Relaxed surfaces of Sc2TaN2 (P4/nmm)

Miller indices refer to the conventional cell with roughly a = 3.2 Å, c = 12.6 Å. A slab's termination, or an adsorbate's site, needn't be the most stable one. Unless it was free, the lattice is the bulk crystal's, which may come from another functional.

A (001) slab (4 N, 4 Sc and 2 Ta atoms), relaxed in r2SCAN:
10
Lattice="3.2454 0 0 0 3.2454 0 0 0 25.1344" pbc="T T F"
N 2.434 2.434 7.548
Sc 0.811 0.811 7.557
N 0.811 0.811 9.729
Sc 2.434 2.434 9.681
Ta 0.811 0.811 11.847
Ta 2.434 2.434 13.287
N 2.434 2.434 15.405
Sc 0.811 0.811 15.453
N 0.811 0.811 17.587
Sc 2.434 2.434 17.577

A (110) slab (20 N, 20 Sc and 10 Ta atoms), relaxed in r2SCAN:
50
Lattice="4.5897 0 0 0 12.4097 0 0 0 24.0793" pbc="T T F"
Ta 0 5.35 7.352
Ta 2.295 7.06 7.352
N 0 3.359 7.466
N 2.295 9.051 7.466
Sc 0 1.063 7.634
N 2.295 1.105 7.584
Sc 2.295 3.202 7.551
Sc 0 9.208 7.551
N 0 11.304 7.584
Sc 2.295 11.346 7.634
Ta 2.295 5.498 9.609
Ta 0 6.912 9.609
N 2.295 3.365 9.724
N 0 9.045 9.724
N 0 1.143 9.775
Sc 2.295 1.122 9.832
Sc 0 3.337 9.794
Sc 2.295 9.072 9.794
Sc 0 11.287 9.832
N 2.295 11.266 9.775
Sc 0 1.124 12.04
N 2.295 1.143 12.04
N 0 3.416 12.04
Sc 2.295 3.383 12.04
Ta 0 5.541 12.04
Ta 2.295 6.868 12.04
Sc 0 9.027 12.04
N 2.295 8.994 12.04
N 0 11.267 12.04
Sc 2.295 11.286 12.04
Sc 2.295 1.122 14.247
Sc 0 11.287 14.247
N 0 1.143 14.304
Sc 0 3.337 14.286
Sc 2.295 9.072 14.286
N 2.295 11.266 14.304
N 2.295 3.365 14.355
N 0 9.045 14.355
Ta 2.295 5.498 14.471
Ta 0 6.912 14.471
Sc 0 1.063 16.445
Sc 2.295 11.346 16.445
N 2.295 1.105 16.495
Sc 2.295 3.202 16.529
Sc 0 9.208 16.529
N 0 11.304 16.495
N 0 3.359 16.614
N 2.295 9.051 16.614
Ta 0 5.35 16.728
Ta 2.295 7.06 16.728

A (111) slab (20 N, 20 Sc and 10 Ta atoms), relaxed in r2SCAN:
50
Lattice="4.5897 0 0 2.2948 12.6201 0 0 0 25.912" pbc="T T F"
Ta 4.59 6.813 7.612
N 4.59 8.759 7.843
Sc 2.295 8.904 7.975
N 2.295 10.943 8.388
Sc 4.59 10.944 8.456
Sc 4.59 0.413 8.849
N 2.295 0.469 8.798
Sc 2.295 2.516 9.118
N 4.59 2.663 9.115
Ta 2.295 6.303 9.28
Ta 4.59 4.64 9.415
N 2.295 8.298 10.075
Sc 4.59 8.285 10.138
N 4.59 10.486 10.536
Sc 2.295 10.467 10.59
Sc 2.295 0.059 11.014
N 4.59 0.091 10.961
N 2.295 2.317 11.318
Sc 4.59 2.235 11.402
Ta 2.295 4.424 11.562
Ta 4.59 5.716 11.939
Sc 2.295 7.829 12.29
N 4.59 7.828 12.33
N 2.295 10.027 12.741
Sc 4.59 10.05 12.739
Sc 2.295 12.27 13.173
N 4.59 12.292 13.171
Sc 2.295 1.87 13.622
N 4.59 1.871 13.582
Ta 4.59 3.983 13.973
Ta 2.295 5.275 14.35
Sc 4.59 7.464 14.51
N 2.295 7.382 14.594
Sc 2.295 9.64 14.898
N 4.59 9.608 14.951
Sc 4.59 11.852 15.322
N 2.295 11.833 15.376
N 2.295 1.401 15.837
Sc 4.59 1.414 15.774
Ta 4.59 5.059 16.497
Ta 2.295 3.396 16.631
N 4.59 7.036 16.797
Sc 2.295 7.183 16.794
N 2.295 9.23 17.114
Sc 4.59 9.286 17.063
Sc 2.295 11.375 17.456
N 4.59 11.376 17.524
Sc 2.295 0.795 17.937
N 4.59 0.94 18.069
Ta 4.59 2.886 18.3

A (210) slab (32 N, 32 Sc and 16 Ta atoms), relaxed in r2SCAN:
80
Lattice="7.2569 0 0 0 12.4097 0 0 0 25.7854" pbc="T T F"
Ta 0.204 5.286 7.29
Sc 0.527 9.308 7.537
N 0.521 3.415 7.579
N 0.571 11.348 7.618
Sc 0.572 1.073 7.658
Ta 2.385 6.925 8.127
N 2.52 9.002 8.217
N 2.525 1.146 8.34
Sc 2.527 3.313 8.346
Sc 2.555 11.346 8.414
Ta 4.79 5.392 8.683
N 4.642 3.416 8.983
Sc 4.625 9.154 8.971
N 4.638 11.299 9.032
Sc 4.615 1.107 9.093
Ta 6.945 6.95 9.395
N 6.855 9.076 9.48
N 6.855 1.14 9.558
Sc 6.854 3.309 9.619
Sc 6.826 11.324 9.615
Ta 1.768 5.504 10.328
N 1.799 3.373 10.389
Sc 1.797 9.074 10.416
N 1.812 11.271 10.419
Sc 1.801 1.136 10.486
Ta 3.985 6.865 10.908
N 3.989 9.015 11.044
N 3.994 1.149 11.113
Sc 3.983 3.367 11.131
Sc 3.989 11.287 11.156
Ta 6.147 5.504 11.734
Sc 6.156 1.128 11.849
N 6.166 3.413 11.822
Sc 6.148 9.059 11.774
N 6.168 11.266 11.818
N 1.073 1.147 12.527
Sc 1.073 3.376 12.546
N 1.076 8.999 12.504
Sc 1.066 11.284 12.507
Ta 1.053 6.882 12.567
Ta 3.301 5.528 13.219
Sc 3.281 9.033 13.24
Sc 3.289 1.126 13.278
N 3.279 3.411 13.282
N 3.282 11.263 13.258
Sc 5.455 11.282 13.936
N 5.443 1.144 13.968
Sc 5.463 3.351 14.011
N 5.445 8.997 13.963
Ta 5.464 6.905 14.052
Sc 0.365 1.123 14.629
N 0.365 3.394 14.741
Sc 0.371 9.043 14.655
N 0.36 11.261 14.673
Ta 0.369 5.545 14.877
Sc 2.553 11.273 15.3
N 2.542 1.138 15.367
Sc 2.557 3.336 15.369
N 2.555 9.037 15.396
Ta 2.587 6.905 15.457
Sc 4.785 1.086 16.17
Sc 4.757 9.101 16.166
N 4.756 11.27 16.227
N 4.756 3.334 16.306
Ta 4.666 5.46 16.39
Sc 6.996 11.302 16.692
N 6.973 1.111 16.753
Sc 6.986 3.256 16.814
N 6.969 8.994 16.802
Ta 6.822 7.018 17.102
Sc 1.8 1.063 17.371
Sc 1.827 9.096 17.439
N 1.829 11.264 17.445
N 1.834 3.408 17.569
Ta 1.969 5.485 17.658
Sc 3.782 11.337 18.127
N 3.783 1.062 18.167
Sc 3.827 3.102 18.248
N 3.833 8.995 18.206
Ta 4.15 7.123 18.496
